Relaxed structures from a DFT study of these cases:
- an inhibitor layer of butanethiol (bound by BuSH + OH* → C4H9S* + H2O) on wurtzite CoO(0001) with 5.7 bridging OH per nm² (a model of cobalt's native oxide)
- a full inhibitor layer of butanethiol (bound by BuSH + OH* → C4H9S* + H2O) on wurtzite CoO(0001) with 5.7 bridging OH per nm² (a model of cobalt's native oxide)

They can include metastable forms and reference structures, such as a clean host or a free molecule. Learned potentials proposed many of the starting structures, and made any amorphous part.

A slab (C28Co48H72O49S7), relaxed in r2SCAN+rVV10 with the first 40 atoms held:
204
Lattice="12.7368 0 0 -6.3684 11.0304 0 0 0 30" pbc="T T F"
H 1.754 0.906 6
H 8.122 0.905 6.001
H 0.161 3.662 6
H 6.529 3.664 6.001
H -1.429 6.42 6.001
H 4.937 6.42 6
H -3.023 9.176 6.001
H 3.343 9.177 6.001
O 1.616 0.841 6.953
O 7.983 0.842 6.953
O 4.662 0.851 7.036
O 11.029 0.853 7.035
O 0.023 3.599 6.952
O 3.07 3.609 7.035
O 6.391 3.6 6.953
O 9.437 3.61 7.036
O -1.568 6.356 6.953
O 1.477 6.366 7.035
O 4.799 6.357 6.953
O 7.845 6.368 7.035
O -3.161 9.113 6.953
O -0.115 9.124 7.035
O 3.206 9.114 6.953
O 6.253 9.125 7.036
Co -0.131 1.685 7.573
Co 6.237 1.686 7.574
Co -1.722 4.443 7.574
Co 4.645 4.444 7.575
Co -3.314 7.199 7.574
Co 3.053 7.201 7.575
Co -4.906 9.958 7.574
Co 1.461 9.959 7.574
Co 3.227 1.888 7.74
Co 9.595 1.89 7.74
Co 1.635 4.645 7.739
Co 8.002 4.647 7.74
Co 0.044 7.403 7.741
Co 6.411 7.405 7.74
Co -1.549 10.16 7.74
Co 4.818 10.162 7.739
O -0.106 1.845 9.529
O 6.28 1.867 9.529
O -1.643 4.559 9.542
O 4.742 4.592 9.547
O -3.234 7.343 9.534
O 3.153 7.349 9.541
O 1.602 10.126 9.533
O -4.767 10.154 9.509
O 3.156 1.811 9.69
O 9.508 1.804 9.692
O 1.626 4.578 9.668
O 8.008 4.607 9.677
O -0.14 7.345 9.661
O 6.274 7.336 9.668
O -1.635 10.103 9.684
O 4.705 10.096 9.684
Co 1.486 0.947 10.196
Co 7.849 0.932 10.211
Co -0.036 3.684 10.183
Co 6.355 3.707 10.188
Co 1.521 6.462 10.175
Co -3.249 9.158 10.245
Co 0.008 9.213 10.237
Co 6.374 9.219 10.18
Co 4.758 0.914 10.349
Co 3.201 3.652 10.348
Co -1.717 6.368 10.288
Co 4.69 6.399 10.303
Co 7.912 6.468 10.288
Co 3.119 9.15 10.308
Co 11.106 0.904 10.361
Co 9.553 3.64 10.378
O 1.38 1.022 12.134
O 0.194 3.75 12.096
O 6.59 3.8 12.103
O 1.36 6.546 12.099
O 6.475 9.315 12.093
O 7.711 0.981 12.153
O -1.714 6.207 12.229
O 7.794 6.59 12.218
O -3.251 9.095 12.186
O 0.07 9.277 12.175
O 11.067 0.834 12.335
O 4.726 0.855 12.323
O 9.567 3.54 12.343
O 3.237 3.594 12.315
O 4.726 6.343 12.271
O 3.165 9.048 12.281
Co -0.249 7.414 12.713
Co 1.71 4.743 12.798
Co -4.708 10.224 12.798
Co 1.638 10.181 12.823
Co 3.042 1.724 12.919
Co 9.382 1.673 12.946
Co -0.141 1.957 12.881
Co 6.22 2.013 12.871
Co -1.486 4.391 12.925
Co 4.906 4.49 12.887
Co 8.114 4.778 12.877
Co 3.04 7.183 12.893
Co 6.212 7.511 12.862
Co -1.635 9.995 12.871
Co 4.797 9.98 12.913
Co -3.252 7.286 13.063
O -1.505 8.307 14.034
S 2.775 0.124 14.671
S 8.97 0.084 14.73
S -0.609 3.239 14.734
S 5.71 3.365 14.712
S 2.542 5.766 14.726
S 5.662 8.825 14.701
S 9.133 5.662 14.81
H 0.173 6.251 14.935
H -1.585 8.205 14.987
H 6.652 0.565 15.291
H 1.168 7.654 15.375
H 3.466 2.975 15.474
C 1.066 6.568 15.484
H 0.571 0.364 15.642
H 9.931 2.814 15.6
H 6.866 6.067 15.57
H 3.504 8.379 15.66
C 7.602 0.642 15.828
C 4.449 2.873 15.94
C 1.578 0.61 15.988
H 11.048 1.492 15.958
C 10.938 2.578 15.953
C 7.854 6.291 15.978
H 7.956 7.377 16.036
C 4.528 8.267 16.021
H 1.644 1.693 16.105
H 7.761 1.7 16.05
H 4.603 1.817 16.172
H 4.713 7.202 16.182
H 1.121 9.786 16.85
H 4.392 4.783 16.902
C 0.907 6.191 16.944
H 0.833 5.101 17.023
H -1.219 6.489 17
H 4.509 10.118 17.095
C 1.201 10.851 17.103
C 4.524 3.733 17.187
H -4.611 9.846 17.15
C -1.585 3.149 17.342
H -1.758 4.231 17.321
H 7.869 4.569 17.252
C 8.025 5.651 17.344
C 4.733 9.063 17.296
C -4.475 10.926 17.289
H -0.289 7.924 17.402
H 2.95 0.046 17.54
H 5.466 0.002 17.511
H 1.801 6.492 17.502
C -0.335 6.837 17.55
H 5.518 3.646 17.643
H 5.787 9.014 17.595
H 2.152 10.972 17.633
H -0.544 2.996 17.651
H 2.47 3.408 17.703
H 9.058 5.789 17.688
C 6.415 0.221 18.016
H 9.178 2.632 18.023
H 6.034 6.105 18.02
H 2.804 8.599 18.126
H -0.032 0.252 18.19
H 6.436 1.307 18.17
C 3.448 3.344 18.194
H 10.392 1.405 18.332
C 10.216 2.487 18.348
C 1.025 0.388 18.443
C 7.063 6.231 18.375
C 3.855 8.553 18.433
H 3.581 2.293 18.479
H 7.229 7.312 18.453
H 1.175 1.465 18.57
H 4.077 7.494 18.609
C -0.482 6.525 19.032
H 3.283 5.269 19.171
H -0.53 5.447 19.198
H 0.069 9.455 19.234
C 3.456 4.223 19.437
C 0.099 10.54 19.361
H -1.387 6.971 19.453
H 0.373 6.907 19.597
H -5.173 9.621 19.646
H 3.824 10.399 19.573
H 7.068 4.505 19.687
C 7.219 5.587 19.745
C 4.05 9.339 19.722
C -5.023 10.699 19.746
C 10.392 3.017 19.763
H 10.185 4.088 19.807
H 1.023 10.784 19.892
H 4.418 4.168 19.952
H -0.739 10.824 20
H -3.98 10.86 20.032
H -1.319 2.863 20.112
H 2.679 3.927 20.144
H 8.222 5.756 20.145
H 5.084 9.27 20.068
H 9.722 2.519 20.467
H 6.501 5.986 20.463
H 3.403 8.971 20.521
H 0.715 0.018 20.567
